Relaxed structures from a DFT study of the gas-phase oxidative addition RhCl(PF3) + SiH4 → RhH(SiH3)Cl(PF3)

They can include metastable forms and fragments. Learned potentials proposed many of the starting structures.

A free molecule (1 Cl, 3 F, 4 H, 1 P, 1 Rh and 1 Si atoms, singlet), relaxed in ωB97X-D3(BJ):
11
pbc="F F F"
Rh -0.305 -0.756 0.973
Cl -1.575 -2.612 1.016
F 0.031 2.398 0.601
P 0.773 1.083 0.979
F 2.026 1.247 0.076
F 1.398 1.548 2.331
H 1 -1.275 0.433
Si -0.748 -0.468 -1.245
H -0.517 -1.722 -1.995
H -2.171 -0.048 -1.319
H 0.089 0.604 -1.849

An intermediate (1 Cl, 3 F, 4 H, 1 P, 1 Rh and 1 Si atoms, triplet), relaxed in ωB97X-D3(BJ):
11
pbc="F F F"
Rh 0.58 -0.228 0.965
Cl 0.382 -0.669 3.221
F 2.738 1.14 -1.101
P 1.582 0.098 -0.986
F 2.277 -1.102 -1.702
F 0.713 0.599 -2.188
Si -1.704 0.036 0.358
H -0.864 -1.282 0.311
H -2.189 0.336 -1.005
H -0.711 1.16 0.795
H -2.803 -0.089 1.333
